Relaxed structures from a DFT study of the reaction O-Hf(OMe)3* + H2O → O-Hf(OH)(OMe)2* + MeOH (co-reactant's ligand exchange; following O-H* + Hf(OMe)4 → O-Hf(OMe)3* + MeOH; the grafted Hf is bonded to one O and one OH of the surface) on α-cristobalite SiO2(101) with 4.9 single silanols per nm²

They can include metastable forms and reference structures, such as a clean host or a free molecule. Learned potentials proposed many of the starting structures, and made any amorphous part.

A slab (C3H26HfO68Si32), relaxed in r2SCAN+rVV10 with the first 40 atoms held:
130
Lattice="12.8567 0 0 -2.0524 12.6918 0 0 0 25" pbc="T T F"
H 7.08 2.814 6
H 3.353 5.987 6
H -0.375 9.16 6
H 8.755 12.333 6
H 1.73 0.184 6.474
H 10.859 3.357 6.474
H 7.132 6.53 6.474
H 3.405 9.703 6.474
O 5.86 1.102 7.332
O 2.133 4.275 7.332
O 11.262 7.448 7.332
O 7.535 10.621 7.332
Si 6.589 2.542 7.355
Si 2.862 5.715 7.355
Si -0.866 8.888 7.355
Si 8.264 12.061 7.355
Si 2.254 0.295 7.843
O 9.267 0.518 7.774
Si 11.383 3.467 7.843
O 5.539 3.691 7.774
Si 7.656 6.64 7.843
O 1.812 6.864 7.774
Si 3.929 9.813 7.843
O 10.941 10.037 7.774
O 0 2.816 7.898
O 9.129 5.989 7.898
O 5.402 9.162 7.898
O 1.675 12.335 7.898
Si 5.232 0.017 8.345
O 2.383 1.84 8.29
Si 1.505 3.19 8.345
O 11.512 5.013 8.29
Si 10.634 6.363 8.345
O 7.785 8.186 8.29
Si 6.907 9.536 8.345
O 4.058 11.358 8.29
O 7.806 2.577 8.414
O 4.078 5.75 8.414
O 0.351 8.923 8.414
O 9.481 12.096 8.414
Si 1.652 8.067 8.85
Si 9.108 1.72 8.853
O 10.406 2.678 8.863
Si 5.378 4.89 8.851
O 6.677 5.85 8.863
O 2.955 9.021 8.865
Si 10.781 11.237 8.855
O -0.775 12.193 8.863
O 5.211 0.67 9.817
O 1.526 3.853 9.811
O 10.656 7.01 9.822
O 6.908 10.174 9.828
O 5.198 4.293 10.341
O 8.945 1.151 10.36
O 1.475 7.492 10.352
O 10.588 10.661 10.352
O 0.093 2.181 11.233
O 9.16 5.386 11.238
Si 4.557 0.453 11.276
Si 0.857 3.609 11.252
Si 9.973 6.786 11.26
O 5.446 8.576 11.315
Si 6.253 9.981 11.285
O 1.756 11.71 11.294
O 3.55 1.662 11.631
O -0.184 4.807 11.568
O 8.973 8.01 11.586
O 5.26 11.211 11.611
Si 9.436 1.398 11.887
Si 5.663 4.523 11.875
Si 1.921 7.696 11.891
Si 11.085 10.876 11.883
O -0.306 10.258 12.117
O 10.898 0.792 12.172
O 9.536 2.97 12.232
O 7.135 3.921 12.152
O 5.791 6.105 12.188
O 3.398 7.106 12.186
O -1.654 12.443 12.242
O 5.776 0.523 12.34
O 2.031 9.252 12.313
Si 12.458 1.144 12.386
O 2.013 3.666 12.374
Si 8.677 4.328 12.373
O 11.128 6.786 12.395
Si 4.955 7.463 12.386
O 7.431 10.003 12.392
Si 1.227 10.678 12.444
Si -0.409 5.911 12.733
Si 8.746 9.127 12.739
Si 5.034 12.368 12.719
Si 3.316 2.79 12.786
O 4.608 3.777 12.838
O 0.867 6.902 12.829
O 10.026 10.105 12.843
O 8.379 0.631 12.852
O -0.127 1.82 13.841
O 8.909 4.997 13.842
O 5.206 8.039 13.901
O 1.525 11.268 13.884
O -0.76 5.176 14.143
O 8.363 8.392 14.146
H 0.794 1.793 14.152
O 2.939 2.145 14.208
H 9.818 4.956 14.171
H 6.134 8.146 14.16
H 2.551 9.13 14.221
O 4.659 11.675 14.151
H -0.348 4.322 14.316
H 8.763 7.533 14.324
H 6.207 2.083 14.635
H 3.612 1.583 14.701
H 3.925 8.933 14.876
H 5.231 11.559 14.935
O 3.039 9.31 15.04
O 4.782 0.813 15.443
Hf 2.701 11.511 15.547
C 5.818 1.762 15.608
H 5.435 2.644 16.129
H 6.64 1.339 16.194
O 4.414 11.26 16.574
O 1.437 11.203 16.925
H -0.527 10.795 17.345
H 5.106 9.741 17.793
C 0.402 11.08 17.849
C 4.74 10.773 17.851
H 5.528 11.385 18.3
H 0.237 12.029 18.369
H 3.871 10.789 18.519
H 0.642 10.314 18.592

A slab (C3H26HfO68Si32), relaxed in r2SCAN+rVV10 with the first 40 atoms held:
130
Lattice="12.8567 0 0 -2.0524 12.6918 0 0 0 25" pbc="T T F"
H 7.08 2.814 6
H 3.353 5.987 6
H -0.375 9.16 6
H 8.755 12.333 6
H 1.73 0.184 6.474
H 10.859 3.357 6.474
H 7.132 6.53 6.474
H 3.405 9.703 6.474
O 5.86 1.102 7.332
O 2.133 4.275 7.332
O 11.262 7.448 7.332
O 7.535 10.621 7.332
Si 6.589 2.542 7.355
Si 2.862 5.715 7.355
Si -0.866 8.888 7.355
Si 8.264 12.061 7.355
Si 2.254 0.294 7.843
O 9.266 0.518 7.774
Si 11.383 3.467 7.843
O 5.539 3.691 7.774
Si 7.656 6.64 7.843
O 1.812 6.864 7.774
Si 3.929 9.813 7.843
O 10.942 10.037 7.774
O 0 2.816 7.898
O 9.129 5.989 7.898
O 5.402 9.162 7.898
O 1.675 12.335 7.898
Si 5.232 0.017 8.345
O 2.383 1.84 8.29
Si 1.505 3.19 8.345
O 11.512 5.013 8.29
Si 10.634 6.363 8.345
O 7.785 8.186 8.29
Si 6.907 9.536 8.345
O 4.058 11.358 8.29
O 7.806 2.577 8.414
O 4.078 5.75 8.414
O 0.351 8.923 8.414
O 9.48 12.096 8.414
Si 1.652 8.067 8.85
Si 9.108 1.72 8.854
O 10.407 2.678 8.864
Si 5.378 4.89 8.851
O 6.677 5.85 8.863
O 2.955 9.021 8.865
Si 10.78 11.237 8.855
O -0.775 12.193 8.863
O 5.213 0.671 9.817
O 1.526 3.852 9.811
O 10.656 7.01 9.822
O 6.907 10.175 9.828
O 5.197 4.292 10.34
O 8.946 1.149 10.36
O 1.477 7.494 10.353
O 10.586 10.66 10.352
O 0.092 2.182 11.234
O 9.161 5.386 11.24
Si 4.558 0.452 11.276
Si 0.857 3.609 11.253
Si 9.974 6.786 11.261
O 5.45 8.573 11.314
Si 6.255 9.98 11.285
O 1.757 11.708 11.29
O 3.549 1.659 11.632
O -0.183 4.807 11.57
O 8.974 8.011 11.587
O 5.259 11.207 11.616
Si 9.436 1.396 11.886
Si 5.664 4.52 11.874
Si 1.923 7.697 11.892
Si 11.086 10.875 11.881
O 7.136 3.918 12.15
O -0.305 10.256 12.111
O 10.898 0.789 12.172
O 9.537 2.968 12.23
O 5.791 6.101 12.188
O 3.401 7.108 12.188
O -1.651 12.442 12.24
O 5.776 0.52 12.341
O 2.034 9.253 12.316
Si 12.459 1.142 12.386
O 2.014 3.665 12.374
Si 8.678 4.325 12.373
O 11.129 6.785 12.396
Si 4.959 7.462 12.387
O 7.434 10.004 12.391
Si 1.227 10.679 12.44
Si -0.407 5.912 12.734
Si 8.747 9.128 12.74
Si 5.034 12.367 12.722
Si 3.317 2.788 12.787
O 4.61 3.773 12.839
O 0.87 6.903 12.829
O 10.028 10.105 12.843
O 8.379 0.63 12.852
O -0.125 1.814 13.843
O 8.908 4.99 13.843
O 5.214 8.037 13.901
O 1.522 11.274 13.879
O -0.756 5.179 14.145
O 8.361 8.396 14.147
H 0.796 1.79 14.151
O 2.938 2.144 14.208
H 9.817 4.949 14.174
H 6.143 8.143 14.158
H 2.578 9.14 14.183
O 4.659 11.681 14.158
H -0.336 4.331 14.325
H 8.769 7.544 14.335
H 6.202 2.072 14.649
H 3.609 1.58 14.702
H 3.93 8.935 14.881
H 5.237 11.566 14.936
O 3.041 9.314 15.019
O 4.771 0.806 15.451
Hf 2.694 11.502 15.549
C 5.812 1.747 15.621
H 5.435 2.628 16.147
H 6.633 1.316 16.202
O 4.398 11.256 16.587
O 1.421 11.191 16.919
H -0.564 10.842 17.294
C 0.36 11.104 17.819
H 5.294 9.893 17.853
C 4.725 10.829 17.884
H 0.211 12.06 18.329
H 5.342 11.582 18.387
H 3.828 10.664 18.49
H 0.561 10.336 18.571

A slab (C3H24HfO67Si32), relaxed in r2SCAN+rVV10 with the first 40 atoms held:
127
Lattice="12.8567 0 0 -2.0524 12.6918 0 0 0 25" pbc="T T F"
H 7.08 2.814 6
H 3.353 5.987 6
H -0.375 9.16 6
H 8.755 12.333 6
H 1.73 0.184 6.474
H 10.859 3.357 6.474
H 7.132 6.53 6.474
H 3.405 9.703 6.474
O 5.86 1.102 7.332
O 2.133 4.275 7.332
O 11.262 7.448 7.332
O 7.535 10.621 7.332
Si 6.589 2.542 7.355
Si 2.862 5.715 7.355
Si -0.866 8.888 7.355
Si 8.264 12.061 7.355
Si 2.254 0.295 7.843
O 9.267 0.518 7.774
Si 11.383 3.467 7.843
O 5.539 3.691 7.774
Si 7.656 6.64 7.843
O 1.812 6.864 7.774
Si 3.929 9.813 7.843
O 10.941 10.037 7.774
O 0 2.816 7.898
O 9.129 5.989 7.898
O 5.402 9.162 7.898
O 1.675 12.335 7.898
Si 5.232 0.017 8.345
O 2.383 1.84 8.29
Si 1.505 3.19 8.345
O 11.512 5.013 8.29
Si 10.634 6.363 8.345
O 7.785 8.186 8.29
Si 6.907 9.536 8.345
O 4.058 11.358 8.29
O 7.806 2.577 8.414
O 4.078 5.75 8.414
O 0.351 8.923 8.414
O 9.481 12.096 8.414
Si 9.108 1.721 8.849
Si 1.647 8.063 8.848
Si 10.78 11.238 8.849
O 10.407 2.677 8.864
Si 5.377 4.893 8.854
O 6.68 5.848 8.863
O 2.951 9.019 8.865
O -0.774 12.193 8.863
O 5.245 0.66 9.827
O 1.546 3.834 9.822
O 10.639 7.003 9.827
O 6.932 10.156 9.836
O 8.941 1.136 10.349
O 1.429 7.462 10.33
O 10.579 10.662 10.341
O 5.189 4.328 10.354
O 0.105 2.162 11.225
Si 4.587 0.414 11.277
Si 0.885 3.581 11.266
O 9.205 5.366 11.286
Si 9.998 6.778 11.289
O 5.476 8.512 11.291
Si 6.296 9.903 11.292
O 1.776 11.68 11.256
O -0.14 4.78 11.603
O 8.996 7.991 11.647
O 5.288 11.129 11.633
O 3.588 1.618 11.654
Si 9.453 1.372 11.868
Si 5.682 4.532 11.885
Si 1.943 7.656 11.85
Si -1.751 10.867 11.859
O 3.41 7.016 12.041
O -0.291 10.21 12.043
O 10.914 0.748 12.129
O 7.147 3.89 12.102
O 9.549 2.935 12.232
O 2.093 9.223 12.213
O -1.602 12.433 12.226
O 5.808 6.092 12.281
O 5.784 0.434 12.379
Si 12.47 1.112 12.362
O 2.033 3.59 12.403
Si 8.682 4.293 12.387
O 11.183 6.779 12.388
Si 4.929 7.443 12.392
O 7.449 9.936 12.421
Si 1.246 10.596 12.35
Si 5.075 12.31 12.701
O 8.397 0.593 12.83
Si 3.363 2.756 12.797
O 4.64 3.75 12.842
Si -0.367 5.903 12.751
O 0.911 6.894 12.836
Si 8.804 9.119 12.801
O 10.057 10.134 12.841
O -0.155 1.782 13.83
O 1.493 11.203 13.813
O 8.818 4.9 13.884
O 5.143 8.043 13.877
H 0.748 1.733 14.175
O 3.042 2.104 14.239
H 9.707 5.094 14.205
O -0.7 5.185 14.173
O 4.753 11.62 14.181
H -0.371 4.289 14.302
O 8.68 8.482 14.28
H 4.531 8.656 14.334
H 7.949 7.877 14.437
H 5.257 10.832 14.43
H 6.105 2.254 14.613
H 3.728 1.572 14.702
Hf 2.702 11.42 15.331
O 5.064 0.677 15.453
C 6.07 1.666 15.536
O 3.771 9.724 15.571
H 7.055 1.216 15.693
H 2.839 7.944 16.098
H 5.859 2.343 16.368
C 3.537 8.679 16.51
H 4.479 8.172 16.732
O 1.579 11.17 16.839
H 3.117 9.073 17.439
H -0.348 11.103 17.532
C 0.675 11.216 17.902
H 0.754 12.17 18.43
H 0.877 10.406 18.609

A slab (C2H22HfO67Si32), relaxed in r2SCAN+rVV10 with the first 40 atoms held:
124
Lattice="12.8567 0 0 -2.0524 12.6918 0 0 0 25" pbc="T T F"
H 7.08 2.814 6
H 3.353 5.987 6
H -0.375 9.16 6
H 8.755 12.333 6
H 1.73 0.184 6.474
H 10.859 3.357 6.474
H 7.132 6.53 6.474
H 3.405 9.703 6.474
O 5.86 1.102 7.332
O 2.133 4.275 7.332
O 11.262 7.448 7.332
O 7.535 10.621 7.332
Si 6.589 2.542 7.355
Si 2.862 5.715 7.355
Si -0.866 8.888 7.355
Si 8.264 12.061 7.355
Si 2.254 0.295 7.843
O 9.267 0.518 7.774
Si 11.383 3.467 7.843
O 5.539 3.691 7.774
Si 7.656 6.64 7.843
O 1.812 6.864 7.774
Si 3.929 9.813 7.843
O 10.941 10.037 7.774
O 0 2.816 7.898
O 9.129 5.989 7.898
O 5.402 9.162 7.898
O 1.675 12.335 7.898
Si 5.232 0.017 8.345
O 2.383 1.84 8.29
Si 1.505 3.19 8.345
O 11.512 5.013 8.29
Si 10.634 6.363 8.345
O 7.785 8.186 8.29
Si 6.907 9.536 8.345
O 4.058 11.358 8.29
O 7.806 2.577 8.414
O 4.078 5.75 8.414
O 0.351 8.923 8.414
O 9.481 12.096 8.414
Si 9.107 1.719 8.853
O 10.406 2.677 8.864
Si 5.379 4.893 8.851
O 6.68 5.85 8.862
Si 1.65 8.063 8.85
O 2.951 9.021 8.863
Si 10.781 11.237 8.853
O -0.776 12.195 8.863
O 5.218 0.676 9.818
O 1.522 3.836 9.82
O 10.656 7.006 9.823
O 6.912 10.186 9.825
O 5.206 4.31 10.347
O 1.461 7.454 10.333
O 10.597 10.656 10.349
O 8.935 1.143 10.356
O 9.184 5.368 11.25
Si 4.551 0.465 11.271
O 0.067 2.189 11.254
Si 0.847 3.609 11.262
Si 9.98 6.779 11.264
O 5.456 8.547 11.259
Si 6.257 9.95 11.276
O 1.723 11.739 11.275
O 3.559 1.683 11.637
O -0.175 4.82 11.58
O 8.971 7.996 11.59
O 5.245 11.161 11.64
Si 9.418 1.373 11.886
Si 5.675 4.552 11.878
Si 1.941 7.696 11.862
Si 11.09 10.87 11.881
O 3.408 7.075 12.121
O -0.304 10.252 12.13
O 10.88 0.763 12.167
O 9.522 2.942 12.244
O 7.138 3.928 12.16
O 5.811 6.123 12.218
O 2.07 9.267 12.174
O -1.653 12.441 12.237
O 5.759 0.504 12.356
Si 12.437 1.129 12.387
O 1.997 3.65 12.395
Si 8.686 4.315 12.382
O 11.136 6.797 12.397
Si 4.947 7.477 12.374
O 7.426 9.976 12.395
Si 1.249 10.644 12.388
Si -0.391 5.939 12.734
Si 8.751 9.113 12.744
Si 5.011 12.334 12.72
O 8.355 0.6 12.842
Si 3.33 2.816 12.786
O 4.612 3.806 12.838
O 0.881 6.933 12.823
O 10.024 10.106 12.835
O 1.568 11.229 13.838
O -0.169 1.782 13.859
O 8.925 4.975 13.854
O 5.148 8.121 13.853
H 0.744 1.753 14.181
O 3.003 2.178 14.23
H 9.839 4.949 14.172
O -0.739 5.216 14.153
H 6.05 8.124 14.197
O 8.405 8.391 14.163
O 4.608 11.69 14.185
H 8.796 7.527 14.33
H -0.293 4.386 14.352
H 6.29 2.335 14.47
H 5.04 10.9 14.538
H 3.749 1.78 14.75
O 5.042 1.007 15.445
C 6.162 1.872 15.453
Hf 2.551 11.772 15.461
H 7.077 1.328 15.703
H 6.011 2.663 16.192
O 3.761 10.463 16.289
H -0.955 11.696 16.452
O 1.085 11.792 16.668
H 3.575 9.834 16.986
C -0.197 11.94 17.202
H 1.697 0.278 17.535
H -0.33 11.275 18.06

A slab (C2H22HfO67Si32), relaxed in r2SCAN+rVV10 with the first 40 atoms held:
124
Lattice="12.8567 0 0 -2.0524 12.6918 0 0 0 25" pbc="T T F"
H 7.08 2.814 6
H 3.353 5.987 6
H -0.375 9.16 6
H 8.755 12.333 6
H 1.73 0.184 6.474
H 10.859 3.357 6.474
H 7.132 6.53 6.474
H 3.405 9.703 6.474
O 5.86 1.102 7.332
O 2.133 4.275 7.332
O 11.262 7.448 7.332
O 7.535 10.621 7.332
Si 6.589 2.542 7.355
Si 2.862 5.715 7.355
Si -0.866 8.888 7.355
Si 8.264 12.061 7.355
Si 2.254 0.295 7.843
O 9.267 0.518 7.774
Si 11.383 3.467 7.843
O 5.539 3.691 7.774
Si 7.656 6.64 7.843
O 1.812 6.864 7.774
Si 3.929 9.813 7.843
O 10.941 10.037 7.774
O 0 2.816 7.898
O 9.129 5.989 7.898
O 5.402 9.162 7.898
O 1.675 12.335 7.898
Si 5.232 0.017 8.345
O 2.383 1.84 8.29
Si 1.505 3.19 8.345
O 11.512 5.013 8.29
Si 10.634 6.363 8.345
O 7.785 8.186 8.29
Si 6.907 9.536 8.345
O 4.058 11.358 8.29
O 7.806 2.577 8.414
O 4.078 5.75 8.414
O 0.351 8.923 8.414
O 9.481 12.096 8.414
Si 9.108 1.721 8.848
Si 1.649 8.062 8.849
Si 10.78 11.238 8.85
O 10.407 2.677 8.863
Si 5.377 4.893 8.853
O 6.68 5.848 8.863
O 2.951 9.02 8.864
O -0.774 12.193 8.863
O 5.246 0.666 9.824
O 1.544 3.836 9.821
O 10.635 7.004 9.827
O 6.925 10.156 9.835
O 8.944 1.135 10.348
O 1.443 7.458 10.331
O 10.579 10.663 10.343
O 5.186 4.321 10.351
O 0.097 2.173 11.229
O 1.769 11.691 11.246
Si 4.581 0.425 11.271
Si 0.88 3.59 11.265
O 9.191 5.382 11.294
Si 9.992 6.789 11.29
O 5.472 8.526 11.314
Si 6.292 9.917 11.295
O 3.581 1.628 11.647
O -0.14 4.795 11.599
O 8.997 8.01 11.644
O 5.287 11.148 11.628
Si 9.453 1.382 11.866
Si 5.682 4.53 11.88
Si 1.948 7.664 11.853
Si -1.752 10.873 11.861
O -0.29 10.22 12.048
O 10.911 0.754 12.137
O 7.144 3.883 12.098
O 3.414 7.028 12.069
O 9.553 2.947 12.216
O 2.095 9.234 12.198
O -1.605 12.441 12.221
O 5.812 6.092 12.263
Si 1.249 10.605 12.341
O 5.775 0.446 12.378
Si 12.467 1.12 12.365
O 2.029 3.599 12.403
Si 8.677 4.298 12.386
O 11.177 6.787 12.389
Si 4.939 7.443 12.409
O 7.451 9.961 12.417
Si -0.369 5.915 12.749
Si 5.071 12.329 12.696
O 8.39 0.613 12.829
Si 3.359 2.763 12.793
O 4.638 3.755 12.841
O 0.906 6.91 12.835
Si 8.799 9.135 12.801
O 10.061 10.14 12.848
O -0.153 1.785 13.834
O 1.51 11.213 13.803
O 8.804 4.886 13.889
O 5.186 8.015 13.899
H 0.753 1.744 14.172
O 3.034 2.107 14.233
H 9.686 5.108 14.21
O -0.696 5.195 14.171
O 4.75 11.64 14.177
H -0.368 4.299 14.299
O 8.652 8.495 14.277
H 7.861 7.974 14.446
H 4.581 8.603 14.399
H 5.274 10.868 14.435
H 6.09 2.251 14.621
H 3.717 1.576 14.701
Hf 2.703 11.425 15.327
O 5.042 0.681 15.468
C 6.052 1.668 15.547
O 3.822 9.74 15.556
H 7.035 1.216 15.707
H 3.566 9.131 16.254
H 5.841 2.35 16.375
O 1.566 11.129 16.815
H -0.373 10.817 17.397
C 0.598 11.086 17.821
H 0.511 12.061 18.309
H 0.868 10.341 18.574

A slab (C2H22HfO67Si32), relaxed in r2SCAN+rVV10 with the first 40 atoms held:
124
Lattice="12.8567 0 0 -2.0524 12.6918 0 0 0 25" pbc="T T F"
H 7.08 2.814 6
H 3.353 5.987 6
H -0.375 9.16 6
H 8.755 12.333 6
H 1.73 0.184 6.474
H 10.859 3.357 6.474
H 7.132 6.53 6.474
H 3.405 9.703 6.474
O 5.86 1.102 7.332
O 2.133 4.275 7.332
O 11.262 7.448 7.332
O 7.535 10.621 7.332
Si 6.589 2.542 7.355
Si 2.862 5.715 7.355
Si -0.866 8.888 7.355
Si 8.264 12.061 7.355
Si 2.254 0.295 7.843
O 9.267 0.518 7.774
Si 11.383 3.467 7.843
O 5.539 3.691 7.774
Si 7.656 6.64 7.843
O 1.812 6.864 7.774
Si 3.929 9.813 7.843
O 10.941 10.037 7.774
O 0 2.816 7.898
O 9.129 5.989 7.898
O 5.402 9.162 7.898
O 1.675 12.335 7.898
Si 5.232 0.017 8.345
O 2.383 1.84 8.29
Si 1.505 3.19 8.345
O 11.512 5.013 8.29
Si 10.634 6.363 8.345
O 7.785 8.186 8.29
Si 6.907 9.536 8.345
O 4.058 11.358 8.29
O 7.806 2.577 8.414
O 4.078 5.75 8.414
O 0.351 8.923 8.414
O 9.481 12.096 8.414
Si 9.108 1.721 8.848
Si 1.649 8.062 8.849
Si 10.78 11.238 8.85
O 10.407 2.677 8.863
Si 5.377 4.893 8.853
O 6.68 5.848 8.863
O 2.951 9.02 8.864
O -0.774 12.193 8.863
O 5.245 0.663 9.826
O 1.545 3.837 9.82
O 10.635 7.005 9.827
O 6.926 10.156 9.835
O 8.942 1.136 10.348
O 1.444 7.46 10.332
O 10.581 10.664 10.344
O 5.186 4.32 10.35
O 0.098 2.173 11.225
Si 4.581 0.427 11.274
Si 0.88 3.591 11.264
O 9.188 5.385 11.293
Si 9.991 6.791 11.29
O 5.466 8.531 11.311
Si 6.29 9.918 11.293
O 1.766 11.694 11.259
O 3.584 1.633 11.646
O -0.142 4.794 11.596
O 8.997 8.012 11.643
O 5.288 11.153 11.624
Si 9.453 1.385 11.865
Si 5.681 4.533 11.878
Si 1.946 7.665 11.856
Si -1.754 10.875 11.863
O 10.911 0.757 12.134
O 7.143 3.885 12.1
O 3.412 7.03 12.073
O -0.294 10.221 12.056
O 9.553 2.951 12.214
O 2.091 9.235 12.204
O -1.606 12.443 12.223
O 5.813 6.096 12.257
O 5.776 0.448 12.38
Si 12.466 1.123 12.363
O 2.027 3.601 12.402
Si 8.676 4.3 12.386
O 11.176 6.786 12.389
Si 4.938 7.446 12.408
O 7.446 9.96 12.418
Si 1.245 10.606 12.352
Si -0.371 5.913 12.749
Si 5.073 12.331 12.694
O 8.391 0.617 12.829
Si 3.358 2.768 12.792
O 4.636 3.761 12.841
O 0.903 6.909 12.835
Si 8.796 9.136 12.801
O 10.056 10.144 12.847
O -0.156 1.793 13.83
O 1.504 11.209 13.816
O 8.805 4.888 13.889
O 5.191 8.016 13.897
H 0.749 1.748 14.173
O 3.036 2.111 14.232
H 9.687 5.111 14.209
O -0.695 5.189 14.168
O 4.757 11.639 14.175
H -0.383 4.285 14.284
O 8.648 8.494 14.275
H 7.857 7.972 14.443
H 4.587 8.604 14.4
H 5.276 10.862 14.428
H 6.097 2.252 14.594
H 3.722 1.581 14.697
Hf 2.718 11.43 15.325
O 5.057 0.686 15.455
C 6.067 1.675 15.522
O 3.83 9.738 15.546
H 7.051 1.225 15.678
H 3.57 9.131 16.245
H 5.86 2.361 16.348
O 1.623 11.154 16.849
H -0.191 10.776 17.723
C 0.773 11.235 17.955
H 0.607 12.279 18.235
H 1.212 10.71 18.809

A slab (C2H22HfO67Si32), relaxed in r2SCAN+rVV10 with the first 40 atoms held:
124
Lattice="12.8567 0 0 -2.0524 12.6918 0 0 0 25" pbc="T T F"
H 7.08 2.814 6
H 3.353 5.987 6
H -0.375 9.16 6
H 8.755 12.333 6
H 1.73 0.184 6.474
H 10.859 3.357 6.474
H 7.132 6.53 6.474
H 3.405 9.703 6.474
O 5.86 1.102 7.332
O 2.133 4.275 7.332
O 11.262 7.448 7.332
O 7.535 10.621 7.332
Si 6.589 2.542 7.355
Si 2.862 5.715 7.355
Si -0.866 8.888 7.355
Si 8.264 12.061 7.355
Si 2.254 0.294 7.843
O 9.266 0.518 7.774
Si 11.383 3.467 7.843
O 5.539 3.691 7.774
Si 7.656 6.64 7.843
O 1.812 6.864 7.774
Si 3.929 9.813 7.843
O 10.942 10.037 7.774
O 0 2.816 7.898
O 9.129 5.989 7.898
O 5.402 9.162 7.898
O 1.675 12.335 7.898
Si 5.232 0.017 8.345
O 2.383 1.84 8.29
Si 1.505 3.19 8.345
O 11.512 5.013 8.29
Si 10.634 6.363 8.345
O 7.785 8.186 8.29
Si 6.907 9.536 8.345
O 4.058 11.358 8.29
O 7.806 2.577 8.414
O 4.078 5.75 8.414
O 0.351 8.923 8.414
O 9.48 12.096 8.414
Si 9.108 1.72 8.849
Si 1.649 8.063 8.849
Si 10.78 11.238 8.85
O 10.408 2.677 8.863
Si 5.377 4.893 8.853
O 6.68 5.848 8.863
O 2.952 9.02 8.865
O -0.774 12.193 8.863
O 5.246 0.665 9.824
O 1.543 3.836 9.822
O 10.635 7.006 9.826
O 6.926 10.156 9.835
O 8.944 1.134 10.349
O 1.443 7.461 10.331
O 10.58 10.662 10.342
O 5.186 4.322 10.351
O 0.096 2.176 11.233
Si 4.582 0.427 11.272
Si 0.88 3.593 11.267
O 9.192 5.384 11.295
Si 9.992 6.791 11.289
O 5.47 8.53 11.316
Si 6.291 9.919 11.294
O 1.769 11.694 11.251
O 3.582 1.631 11.644
O -0.139 4.798 11.601
O 8.996 8.012 11.643
O 5.288 11.152 11.625
Si 9.453 1.383 11.866
Si 5.682 4.531 11.879
Si 1.949 7.667 11.854
Si -1.751 10.873 11.86
O -0.29 10.221 12.05
O 10.911 0.755 12.139
O 7.145 3.886 12.098
O 3.413 7.03 12.07
O 9.553 2.948 12.217
O 2.096 9.237 12.2
O -1.605 12.441 12.217
O 5.812 6.094 12.262
Si 1.248 10.608 12.345
O 5.776 0.45 12.378
Si 12.467 1.12 12.367
O 2.03 3.602 12.403
Si 8.677 4.299 12.386
O 11.177 6.792 12.387
Si 4.938 7.445 12.41
O 7.45 9.963 12.417
Si -0.37 5.92 12.749
Si 5.071 12.331 12.694
O 8.391 0.614 12.83
Si 3.359 2.765 12.792
O 4.637 3.757 12.841
O 0.906 6.914 12.835
Si 8.798 9.137 12.801
O 10.06 10.142 12.846
O -0.152 1.778 13.838
O 1.508 11.214 13.807
O 8.805 4.887 13.89
O 5.186 8.013 13.9
H 0.755 1.736 14.174
O 3.036 2.108 14.232
H 9.688 5.107 14.21
O -0.701 5.204 14.171
O 4.749 11.639 14.174
H -0.359 4.315 14.311
O 8.652 8.498 14.277
H 7.862 7.976 14.446
H 4.583 8.602 14.401
H 5.273 10.869 14.434
H 3.718 1.577 14.7
H 5.971 2.378 14.741
Hf 2.708 11.426 15.328
O 5.047 0.681 15.472
H 7.05 1.227 15.548
C 6.051 1.672 15.574
O 3.83 9.743 15.559
H 3.583 9.139 16.265
H 5.938 2.225 16.509
O 1.582 11.127 16.823
H -0.345 10.858 17.461
C 0.646 11.087 17.859
H 0.604 12.052 18.372
H 0.916 10.317 18.586
